Relaxed structures: PtO2 on GaGeTe

In the stack, the two sheets are strained by up to about 3% to share a cell.

The stack (Ga8Ge8O14Pt7Te8), relaxed in r2SCAN+rVV10:
45
Lattice="8.1733 0 0 -4.0866 7.0783 0 0 0 27.2319" pbc="T T F"
Te -0.001 2.359 7.014
Te 4.086 2.359 7.014
Te -2.045 5.899 7.014
Te 2.042 5.899 7.014
Ga 2.042 1.18 8.26
Ga 6.129 1.18 8.26
Ga -0.001 4.719 8.26
Ga 4.086 4.719 8.26
Ge 2.043 1.18 10.69
Ge 6.129 1.18 10.69
Ge -0.001 4.719 10.688
Ge 4.085 4.719 10.69
Ge -0.001 0 11.479
Ge -2.044 3.539 11.478
Ge 2.04 3.54 11.477
Ge 0 7.077 11.476
Ga 0 0 13.916
Ga -2.041 3.54 13.915
Ga 2.037 3.542 13.913
Ga -0.001 7.074 13.908
Te 4.079 2.357 15.141
Te -0.003 2.356 15.168
Te -2.037 5.901 15.162
Te 2.042 5.901 15.163
O 6.732 0.512 18.311
O 1.484 1.516 18.312
O 4.401 2.532 18.329
O -0.859 3.544 18.314
O 2.065 4.547 18.315
O -3.199 5.558 18.318
O -0.272 6.575 18.309
Pt 0.311 0.171 19.28
Pt 3.231 1.18 19.286
Pt 6.152 2.193 19.289
Pt 0.896 3.202 19.281
Pt 3.813 4.215 19.294
Pt -1.44 5.227 19.281
Pt 1.479 6.238 19.278
O 0.312 4.889 20.248
O 4.985 0.841 20.252
O -0.267 1.853 20.252
O 2.641 2.862 20.255
O 5.569 3.881 20.256
O 3.227 5.907 20.252
O -2.028 6.912 20.25
